Relaxed surfaces of Si4N5 (R-3)

Miller indices refer to the conventional cell with roughly a = 27.2 Å, c = 2.9 Å. A slab's termination, or an adsorbate's site, needn't be the most stable one. Unless it was free, the lattice is the bulk crystal's, which may come from another functional.

A (11-20) slab (30 N and 24 Si atoms), relaxed in r2SCAN:
54
Lattice="2.8988 0 0 0.9663 15.7509 0 0 0 27.1419" pbc="T T F"
Si 1.768 12.175 7.173
N 3.212 13.191 7.179
Si 2.14 3.727 7.269
N 2.162 1.964 7.401
Si 0.717 1.384 8.158
N 0.685 4.222 8.154
N 1.727 15.41 8.254
Si 3.181 14.46 8.402
N 1.79 11.433 8.78
Si 3.245 11.82 9.652
N 0.69 2.04 9.773
Si 0.66 3.765 9.861
N 3.194 13.55 9.87
N 2.103 4.342 10.622
Si 0.704 1.111 11.209
N 3.304 11.109 11.222
N 2.156 0.165 11.31
Si 3.161 14.192 11.457
N 0.598 6.377 11.846
Si 2.054 5.425 11.97
N 1.944 8.875 12.008
Si 1.861 10.614 12.04
N 1.714 13.71 12.279
Si 0.506 8.007 12.444
N 0.685 2.267 12.5
Si 2.133 2.772 13.3
N 2.067 4.508 13.469
N 1.798 11.243 13.673
Si 1.733 12.979 13.842
N 3.18 13.484 14.642
Si 3.359 7.744 14.698
N 2.151 2.041 14.863
Si 2.004 5.137 15.102
N 1.922 6.876 15.133
Si 1.812 10.326 15.171
N 3.267 9.374 15.296
Si 0.704 1.559 15.685
N 1.709 15.586 15.831
N 0.561 4.642 15.92
Si 3.162 14.64 15.932
N 1.762 11.409 16.52
N 0.671 2.201 17.272
Si 3.205 11.986 17.281
N 3.175 13.711 17.369
Si 0.62 3.931 17.49
N 2.075 4.318 18.362
Si 0.684 1.29 18.739
N 2.138 0.341 18.887
N 3.18 11.529 18.988
Si 3.148 14.367 18.984
N 1.703 13.787 19.741
Si 1.726 12.023 19.872
N 0.653 2.56 19.963
Si 2.097 3.576 19.969

A (02-21) slab (120 N and 96 Si atoms), relaxed in r2SCAN:
216
Lattice="15.869 0 0 -7.5815 13.9408 0 0 0 24.9598" pbc="T T F"
Si 6.538 5.289 6.938
Si 0.875 12.613 6.891
N 6.175 9.222 6.96
Si 10.01 6.254 7.222
N -0.713 12.788 7.233
N -0.609 1.983 7.267
N 9.264 7.877 7.293
N 4.428 11.655 7.252
N 11.8 3.44 7.417
N -5.713 13.509 7.529
N 5.338 4.246 7.62
Si 7.443 8.34 7.596
Si 5.021 10.179 7.588
N 12.07 0.574 7.753
Si 0.576 0.829 7.841
N 0.659 5.687 7.782
N -2.826 9.246 7.804
N -5.318 10.594 7.839
Si 13.835 0.981 7.926
Si 11.23 2.071 8.03
Si -3.561 10.662 7.957
N 7.321 2.2 8.073
N 4.781 0.745 8.193
Si 5.693 2.409 8.221
N 6.76 6.788 8.161
Si -6.126 12.03 8.18
Si 3.747 12.87 8.157
N 7.37 13.62 8.224
N -1.879 4.721 8.264
Si -0.825 6.038 8.26
N 1.956 13.087 8.268
Si 9.739 9.062 8.447
N 1.92 1.761 8.531
Si -0.941 3.224 8.537
Si 12.223 4.604 8.546
N 11.306 6.143 8.518
Si -1.707 13.23 8.468
Si 3.088 0.466 8.596
N 2.982 7.198 8.571
N 8.125 9.399 8.818
Si 1.863 5.983 8.906
N -2.951 11.958 8.903
Si 4.505 4.515 9.117
N 13.84 2.081 9.245
N 2.792 4.504 9.153
N 4.265 9.693 9.199
N 10.074 2.372 9.294
N -1.122 7.371 9.311
Si -2.411 8.547 9.281
Si 8.347 2.017 9.35
Si 1.94 3.073 9.647
Si 3.36 8.333 9.626
N 5.065 3.03 9.708
Si 6.231 6.904 9.719
N 8.943 12.147 9.651
Si 7.281 12.664 9.684
Si 1.056 13.689 9.678
N 0.255 3.446 9.815
Si 11.649 7.302 9.812
N 10.425 8.533 9.939
N 4.173 12.561 9.854
N -0.635 13.261 9.936
N 6.446 11.129 10.012
N 12.081 4.118 10.271
N 5.253 5.683 10.269
Si 7.43 9.708 10.304
Si 4.737 10.998 10.252
N -4.72 13.812 10.267
N 1.098 6.331 10.561
N -2.237 9.754 10.612
Si -3.068 11.284 10.566
Si 11.103 2.758 10.66
Si 13.715 1.408 10.779
Si -0.539 6.757 10.84
N 6.608 8.149 10.813
Si -5.733 12.522 10.85
N 11.987 1.261 10.879
N 7.692 2.655 10.888
N -4.78 11.078 10.877
N 6.969 13.794 10.976
Si 5.943 2.598 11.067
Si 3.74 13.629 11.112
N 2.629 2.516 11.193
N -1.404 5.276 11.223
N 2.005 13.601 11.187
N 3.074 8.092 11.315
Si 10.228 9.608 11.295
Si 3.486 0.987 11.434
N 5.238 1.052 11.351
Si -0.447 3.817 11.353
N 11.889 6.658 11.434
Si 12.739 5.142 11.503
Si -1.369 13.57 11.472
N 8.552 9.945 11.583
Si 2.196 6.616 11.815
N -2.447 12.286 11.816
N 14.43 2.5 11.9
Si 4.933 5.242 11.934
N 4.355 10.571 11.919
N 10.314 3.192 12.138
N 3.214 5.216 12.069
N -0.705 7.919 12.138
Si -2.001 9.08 12.212
Si 8.708 2.596 12.324
N 5.621 3.736 12.323
N -6.541 12.898 12.326
Si 2.438 3.679 12.462
Si 6.016 7.953 12.501
Si 4.036 8.957 12.459
Si 7.614 13.231 12.498
Si 8.926 0.373 12.636
N 0.725 4.012 12.634
N 4.432 13.174 12.637
Si -3.815 7.83 12.748
N 10.758 8.991 12.822
N -0.261 13.718 12.822
N 6.839 11.694 12.891
N 5.698 6.339 13.041
Si 5.12 11.668 13.026
N 3.204 0.469 13.06
N 12.5 4.624 13.144
Si 7.856 10.294 13.145
N 1.501 6.965 13.377
Si 14.148 1.982 13.526
Si 11.422 3.34 13.488
N -1.837 10.252 13.526
Si -2.686 11.768 13.457
N 12.396 1.917 13.608
N 6.978 8.818 13.645
Si -5.37 13.093 13.607
Si -0.175 7.302 13.665
N -4.413 11.634 13.737
N 15.005 0.453 13.766
Si 6.312 3.281 13.847
N 8.047 3.309 13.773
Si 11.691 0.371 13.892
N 3.084 3.116 13.984
N 9.942 0.314 14.072
N 5.647 1.708 14.081
Si -0.083 4.388 14.11
N -1.037 5.832 14.083
N 3.444 8.761 14.146
Si -5.277 10.153 14.12
Si 3.919 1.561 14.18
Si 6.531 0.211 14.3
N -3.58 7.156 14.348
Si -2.748 5.626 14.394
N 8.955 10.579 14.399
N -1.096 3.098 14.693
Si 5.316 5.912 14.708
Si 2.623 7.202 14.656
N 4.8 11.227 14.691
N -2.029 12.792 14.689
N 3.607 5.781 14.948
N 10.688 3.649 15.023
N -0.372 8.377 15.021
N 5.88 4.349 15.106
Si -1.596 9.608 15.148
N -6.071 13.464 15.145
Si 3.822 10.006 15.24
Si 8.997 3.221 15.281
Si 2.772 4.246 15.276
N 1.11 4.763 15.308
Si 6.693 8.577 15.334
Si 8.112 13.837 15.313
N 4.988 13.88 15.251
Si 9.287 0.952 15.609
N -4.694 9.539 15.649
N 7.56 0.597 15.666
N 3.794 0.888 15.715
Si -3.406 8.363 15.679
N 5.787 7.217 15.761
Si 5.548 12.395 15.842
N 7.26 12.406 15.807
N 13.003 4.952 16.057
N 1.928 7.511 16.142
Si 8.19 10.927 16.054
N -0.155 1.208 16.429
Si -1.322 2.503 16.363
N 7.07 9.712 16.389
N -1.253 10.767 16.441
Si -2.17 12.306 16.414
Si -4.875 13.686 16.422
Si 11.759 3.68 16.492
Si 0.314 7.848 16.513
Si 11.941 0.561 16.738
N 2.683 3.29 16.736
N 8.097 3.823 16.692
Si -4.992 10.872 16.699
N -3.938 12.189 16.695
N 12.853 2.225 16.767
Si 6.306 4.04 16.802
Si 0.31 4.88 16.78
N 3.293 10.122 16.799
N 10.313 0.769 16.887
Si 6.404 0.898 16.93
Si 3.799 1.989 17.034
Si -2.255 6.248 17.003
Si 1.189 2.14 17.119
N -0.498 6.316 17.121
N 5.564 2.395 17.207
N -2.99 7.664 17.156
N 9.393 11.223 17.178
N 4.715 12.664 17.34
N -0.104 3.401 17.431
Si 5.031 6.731 17.372
Si 2.61 8.57 17.364
N -1.747 13.47 17.542
N 2.374 0.986 17.693
N 10.766 4.122 17.727
N 5.624 5.255 17.708
N 0.788 9.033 17.667
Si 0.043 10.656 17.737
N 3.878 7.688 18
Si 3.515 11.621 18.022
Si 9.178 4.297 18.069

A (32-51) slab (150 N and 120 Si atoms), relaxed in r2SCAN:
270
Lattice="15.7805 0 0 7.4465 15.4399 0 0 0 26.5371" pbc="T T F"
N 11.349 3.604 7.05
N 1.701 1.001 7.119
N 17.491 3.803 7.078
N 9.999 13.646 7.308
N 10.954 6.461 7.395
Si 19.328 7.442 7.445
Si 6.24 9.19 7.373
Si 12.624 9.429 7.391
Si 5.236 1.703 7.54
N 6.849 1.876 7.46
Si 3.185 4.219 7.552
N 15.729 6.472 7.618
Si 15.892 13.847 7.566
N 4.503 0.199 7.702
N 14.269 13.786 7.651
Si 16.809 2.381 7.766
Si 14.138 6.583 7.782
Si 8.6 12.876 7.811
Si 10.17 15.358 7.805
Si 10.754 2.402 7.901
N 14.964 2.408 7.934
Si 11.588 5.019 7.915
N 9.04 8.613 7.932
N 13.366 5.11 7.995
N 4.433 3.135 8.063
N 3.784 5.772 8.051
N 9.375 11.397 8.058
Si 10.972 12.168 8.129
N 11.668 0.99 8.179
Si 10.185 7.534 8.314
N 13.469 8.124 8.333
N 4.953 8.308 8.276
N 18.422 10.83 8.371
N 17.932 7.985 8.489
N 12.058 10.733 8.519
N 19.368 13.712 8.499
Si 13.04 14.449 8.527
Si 13.521 1.409 8.582
N 6.939 10.135 8.723
N 7.341 13.576 8.701
Si 7.692 2.321 8.822
Si 14.277 3.811 8.773
Si 8.653 9.968 8.767
N 16.635 14.898 8.831
N 9.36 2.834 8.881
Si 16.632 6.845 8.937
Si 21.161 13.679 8.882
Si 18.411 15.044 9.012
Si 17.822 9.54 9.107
N 11.815 13.344 9.098
Si 19.115 12.112 9.155
N 20.858 12.035 9.268
N 21.301 15.354 9.405
N 9.633 15.376 9.532
N 1.562 2.679 9.579
N 13.17 2.746 9.559
N 11.111 4.889 9.692
Si 4.946 3.163 9.76
N 17.547 5.598 9.772
Si 3.461 5.764 9.775
Si 8.014 0.268 9.894
N 6.697 3.29 9.935
Si 4.843 8.358 9.932
N 10.623 7.657 10.005
Si 13.928 7.983 10.017
Si 6.117 10.924 9.989
N 13.793 15.18 9.995
N 15.165 4.473 10.135
Si 8.414 14.282 10.05
N 15.631 7.672 10.165
Si 2.481 1.43 10.342
Si 10.109 3.644 10.26
Si 12.182 10.466 10.294
N 4.268 1.679 10.368
Si 16.848 4.131 10.373
N 9.021 10.094 10.487
N 4.288 4.509 10.602
Si 11.472 6.279 10.637
N 13.199 6.524 10.641
N 9.435 12.956 10.623
N 4.009 7.163 10.705
Si 11.183 13.304 10.68
N 17.378 9.579 10.762
N 18.428 12.27 10.806
N 18.568 15.074 10.786
Si 10.419 9.157 10.868
N 13.515 9.455 10.862
N 5.23 9.672 10.866
Si 5.247 0.446 11.143
N 10.994 2.373 11.058
Si 21.526 15.243 11.117
Si 12.715 2.592 11.158
N 6.956 11.783 11.226
Si 14.169 5.237 11.334
Si 8.65 11.553 11.343
N 12.045 11.918 11.293
N 7.445 14.973 11.308
N 9.024 4.364 11.414
N 8.673 0.678 11.486
Si 7.431 3.693 11.484
Si 16.471 8.273 11.521
Si 19.016 13.652 11.636
Si 10.392 0.896 11.668
Si 18.095 10.828 11.714
N 20.771 13.737 11.674
N 11.588 14.669 11.656
N 13.545 1.234 11.931
N 1.965 1.377 12.017
N 13.124 4.023 12.017
N 17.269 4.152 12.093
Si 4.702 4.522 12.305
N 10.952 6.213 12.299
N 17.491 7.072 12.259
Si 20.102 10.007 12.344
Si 19.199 7.199 12.359
Si 7.692 1.688 12.507
N 6.427 4.72 12.473
Si 21.767 12.51 12.472
Si 0.895 0.171 12.646
N 6.072 1.068 12.566
N 10.455 8.993 12.606
Si 13.804 9.299 12.578
N 15.049 5.874 12.7
Si 9.889 4.977 12.813
N 15.489 8.979 12.766
Si 2.311 2.817 12.886
N 4.057 3.054 12.949
Si 16.755 5.604 12.905
Si 12.063 11.733 13.012
N 8.945 11.486 13.052
N 4.068 5.862 13.177
Si 11.298 7.619 13.25
N 13.016 7.887 13.226
N 17.226 11.003 13.245
N 19.73 8.577 13.255
N 20.894 11.214 13.292
N 18.39 13.641 13.283
N 9.323 14.331 13.311
Si 11.042 14.598 13.287
N 10.825 0.916 13.36
Si 10.277 10.485 13.525
N 13.395 10.731 13.485
Si 13.918 1.174 13.632
N 10.836 3.724 13.588
Si 5.004 1.801 13.724
Si 12.582 3.961 13.651
N 15.625 0.903 13.837
N 6.85 13.239 13.771
Si 13.997 6.606 13.891
N 11.885 13.225 13.931
Si 7.201 5.09 14.03
N 8.821 5.71 13.971
Si 8.535 12.918 13.959
N 8.466 2.058 14.064
Si 16.353 9.707 14.065
N 3.941 0.565 14.238
Si 10.191 2.256 14.232
Si 18.018 12.21 14.193
Si 18.921 15.019 14.178
N 20.629 15.146 14.278
N 13.404 2.626 14.444
N 1.769 2.754 14.52
N 12.928 5.401 14.52
N 17.129 5.544 14.606
Si 20.025 11.39 14.823
Si 4.501 5.881 14.869
N 10.751 7.549 14.881
N 17.349 8.48 14.863
Si 19.104 8.565 14.901
Si 21.649 13.945 15.016
N 5.869 2.414 15.123
Si 7.462 3.085 15.053
N 6.22 6.1 15.051
Si 16.505 1.541 15.203
N 14.895 7.244 15.229
N 10.294 10.299 15.244
Si 13.689 10.665 15.194
N 15.383 10.434 15.311
Si 2.178 4.186 15.379
Si 9.646 6.332 15.394
Si 16.594 6.975 15.42
N 3.899 4.404 15.48
N 19.692 9.948 15.731
N 17.11 12.545 15.671
N 8.825 12.762 15.675
Si 11.921 13.06 15.669
N 3.771 7.144 15.751
N 20.742 12.639 15.775
N 18.331 15.055 15.832
N 1.694 0.253 15.896
Si 3.421 0.498 15.9
N 10.605 2.269 15.935
Si 11.157 8.914 15.857
N 12.905 9.261 15.914
N 13.319 12.123 16.051
Si 13.825 2.646 16.164
N 10.625 5.098 16.169
Si 12.412 5.348 16.195
Si 10.157 11.752 16.243
Si 4.784 3.134 16.277
N 15.508 2.305 16.402
N 22.489 14.546 16.372
N 8.546 7.037 16.542
Si 13.925 7.936 16.487
Si 16.222 11.294 16.548
Si 8.412 14.235 16.52
N 11.716 14.561 16.532
N 8.196 3.488 16.602
Si 6.879 6.51 16.643
Si 17.497 13.86 16.605
Si 11.432 1.014 16.762
N 13.126 1.18 16.765
N 3.782 1.889 16.845
Si 9.947 3.615 16.777
N 17.503 4.032 16.978
N 13.331 4.099 16.958
N 12.706 6.842 17.005
N 16.819 6.864 17.133
N 17.262 10.183 17.269
N 10.524 8.873 17.439
Si 19.005 10.105 17.382
Si 20.298 12.678 17.43
Si 3.928 7.173 17.525
Si 21.488 15.372 17.6
N 5.533 3.944 17.656
Si 7.201 4.457 17.715
N 5.704 7.32 17.706
Si 16.959 8.539 17.655
Si 16.396 2.966 17.764
N 14.999 8.642 17.836
N 15.401 12.083 17.814
Si 13.687 12.249 17.77
Si 17.152 5.368 17.955
Si 9.299 7.769 18.01
N 18.752 8.506 18.038
N 10.282 11.485 18.018
N 20.188 14.233 18.048
N 19.698 11.388 18.166
N 8.871 14.094 18.204
Si 12.155 14.683 18.223
N 17.387 13.909 18.262
N 3.225 5.787 18.358
Si 11.368 10.05 18.408
N 11.109 1.006 18.486
N 1.527 1.667 18.542
N 10.46 3.642 18.474
N 12.964 10.821 18.48
Si 3.305 1.759 18.622
Si 4.139 4.376 18.636
N 15.709 4.37 18.603
N 13.3 13.604 18.605
Si 12.17 6.86 18.733
Si 13.739 9.341 18.726
Si 0.755 0.194 18.755
Si 13.864 4.397 18.771
N 10.39 6.579 18.835
N 14.944 0.306 18.919
N 8.07 8.432 18.886
Si 11.708 2.558 18.985
Si 9.657 5.074 18.997
Si 6.447 8.371 18.971
N 3.939 0.316 19.142
N 8.044 4.902 19.077
Si 9.716 12.789 19.146
Si 18.792 14.776 19.092
N 12.34 8.572 19.229
Si 16.1 13.027 19.164
N 13.192 5.777 19.418
N 13.182 2.975 19.459
N 3.544 3.173 19.487

A (3-1-21) slab (120 N and 96 Si atoms), relaxed in r2SCAN:
216
Lattice="15.7805 0 0 -7.624 14.3145 0 0 0 24.7437" pbc="T T F"
N -5.159 10.057 6.699
N 4.02 0.021 6.887
N 2.407 7.656 6.873
N 1.57 1.747 7.14
N -1.423 6.917 7.148
N 2.46 4.763 7.357
N 14.199 1.198 7.465
Si -0.153 1.931 7.5
N 9.426 2.325 7.526
Si 1.723 6.328 7.467
Si -2.881 7.481 7.548
Si -3.787 10.446 7.45
N 0.721 12.562 7.52
Si 2.619 0.476 7.584
N 7.938 9.576 7.603
Si 4.13 4.812 7.793
Si 9.521 9.465 7.773
N 3.099 10.488 7.83
Si 2.184 11.949 7.802
Si 7.958 1.861 7.942
N 4.606 3.283 7.948
N -2.761 9.201 7.858
Si -2.69 13.407 7.881
Si 3.089 8.726 7.976
Si 1.848 3.263 8.122
Si 5.301 7.788 8.058
N 11.785 3.829 8.227
N -3.236 11.857 8.233
N 0.127 3.415 8.25
N 8.445 12.81 8.271
N 5.952 11.385 8.54
Si 6.847 12.857 8.545
Si 0.279 13.891 8.456
Si 10.61 2.756 8.625
N 4.807 6.132 8.632
N 11.84 6.684 8.643
N 3.418 12.848 8.554
Si -0.927 6.596 8.732
N 0.765 6.43 8.847
Si 13.271 1.293 8.924
Si 7.046 9.98 8.923
Si 4.258 11.378 8.885
N -1.41 13.742 8.941
N 11.523 1.248 9.035
N 2.374 0.042 9.214
N 7.077 2.69 9.223
Si 12.334 4.988 9.199
N -1.725 5.186 9.292
Si 5.364 2.874 9.409
N 6.064 8.628 9.425
N 10.083 8.884 9.369
Si -2.48 9.048 9.615
Si -6.346 13.024 9.595
N 6.165 14.032 9.571
N 2.343 2.854 9.739
Si -0.81 3.812 9.654
N 2.588 8.45 9.683
Si 3.111 14.162 9.651
Si 11.418 7.869 9.858
N -1.194 7.963 9.892
N 1.322 14.188 9.876
N 4.654 1.391 10.011
N -5.308 11.604 9.961
Si -3.571 11.763 10.008
N 13.964 2.462 10.091
N 9.729 3.276 10.201
Si 1.764 6.984 10.156
Si 2.957 1.304 10.27
Si 4.518 5.676 10.322
N 2.774 5.588 10.407
N 7.975 10.474 10.365
Si 5.568 0 10.473
Si 9.657 10.15 10.485
N -2.495 10.501 10.526
N 3.807 11.016 10.521
Si 8.124 2.84 10.632
N 5.085 4.097 10.653
Si 1.997 4.09 10.912
N 11.926 4.758 10.939
Si 3.429 9.374 10.928
N 0.271 4.236 10.968
Si 5.473 8.457 11.039
N -3.118 13.077 11.006
N -7.191 13.548 11.053
Si 6.84 13.73 11.126
Si 8.284 0.711 11.316
N 3.697 13.766 11.262
Si 10.803 3.574 11.484
N 5.206 6.792 11.452
N 11.469 7.311 11.526
Si -0.782 7.594 11.527
N 0.907 7.351 11.598
N 6.087 12.214 11.563
Si 13.46 2.214 11.731
Si 4.34 12.223 11.653
N 6.665 0.237 11.763
Si 7.135 10.857 11.814
N 2.528 0.982 11.909
N 11.726 2.144 11.932
N 7.388 3.718 11.999
Si 12.451 5.94 12.03
N -1.597 6.146 12.01
N 10.151 9.779 12.123
N 14.097 0.671 12.25
Si 5.668 3.736 12.247
Si -2.425 9.988 12.217
N 6.372 9.363 12.251
Si -0.602 4.743 12.376
Si -6.135 13.958 12.368
Si 11 0.65 12.497
N 2.571 3.716 12.494
Si -4.312 8.712 12.526
N 2.672 9.338 12.492
N -1.107 8.922 12.62
N 9.28 0.668 12.745
N -5.139 12.555 12.734
Si -3.407 12.761 12.714
N 4.942 2.242 12.811
N -1.641 3.405 12.835
Si 1.909 7.843 12.929
Si 3.208 2.172 13.013
N 10.003 4.15 12.981
Si 4.704 6.478 13.091
N 8.137 11.35 13.146
N 2.957 6.487 13.181
Si 9.826 11.107 13.216
N -2.425 11.39 13.218
Si 5.865 0.812 13.259
N 3.838 11.909 13.292
Si 8.384 3.675 13.428
N 5.347 4.935 13.482
Si 2.204 4.97 13.617
N 0.455 5.153 13.691
N 12.162 5.624 13.737
Si 3.571 10.244 13.705
N 0.616 0.151 13.775
Si 14.671 0.296 13.832
Si 5.615 9.326 13.816
N -2.882 13.943 13.804
N 11.583 0.289 14.091
Si 8.544 1.546 14.112
N 5.237 7.685 14.223
N -4.241 8.2 14.218
Si 11.1 4.386 14.271
Si -0.613 8.551 14.259
N 6.27 13.112 14.337
N 1.069 8.227 14.379
Si 4.526 13.025 14.422
N 6.939 1.111 14.543
Si 13.711 3.082 14.474
Si 7.28 11.717 14.588
N 2.704 1.924 14.653
N 12.014 2.995 14.733
Si -3.165 6.938 14.735
N -1.429 7.097 14.783
N 7.722 4.513 14.868
N -5.543 10.737 14.851
Si -2.374 10.832 14.886
N 14.325 1.532 15.005
Si 1.698 0.574 15.089
Si 5.933 4.539 15.092
Si -0.391 5.677 15.148
Si -4.257 9.653 15.129
N 6.456 10.251 15.061
N 2.879 4.669 15.173
Si 11.304 1.512 15.335
N 2.98 10.073 15.318
N -1.039 9.817 15.375
N 9.591 1.697 15.52
N -1.486 4.344 15.53
N -5.012 13.515 15.452
Si -3.29 13.712 15.545
N 5.145 3.138 15.709
Si 3.397 3.094 15.82
N 10.454 4.958 15.803
Si 1.998 8.721 15.821
Si 4.786 7.323 15.859
N 8.279 12.27 15.897
Si -5.81 12.105 16.012
Si 6.058 1.63 16.119
N -2.796 12.017 16.101
N 4.237 12.569 16.112
Si 2.197 5.844 16.198
N 5.626 5.853 16.19
N 3.092 7.316 16.204
Si 8.765 4.81 16.287
N 4.883 0.557 16.517
N 0.76 0.971 16.493
N 0.599 5.89 16.473
N -3.501 6.844 16.51
Si 14.82 1.123 16.622
Si 3.743 10.912 16.685
N 12.062 1.103 16.796
Si 8.71 2.525 16.802
Si 5.955 9.975 16.768
Si 11.734 5.294 16.862
Si 6.86 6.752 16.941
N 5.945 8.213 16.914
N -3.976 9.5 16.885
Si -0.477 9.235 16.97
Si 4.914 13.889 16.951
N 1.106 9.125 17.14
N 7.242 2.062 17.218
Si 1.041 2.456 17.243
Si -1.732 3.91 17.16
N 8.323 6.138 17.224
Si -3.856 11.219 17.196
N 2.469 3.188 17.279
Si -2.949 8.255 17.294
Si 7.321 12.372 17.277
N 6.584 13.937 17.386
N -0.682 2.639 17.604
N -5.314 11.784 17.596
N 12.648 4.366 17.857
N 6.637 11.045 17.87
N -1.578 8.644 18.045
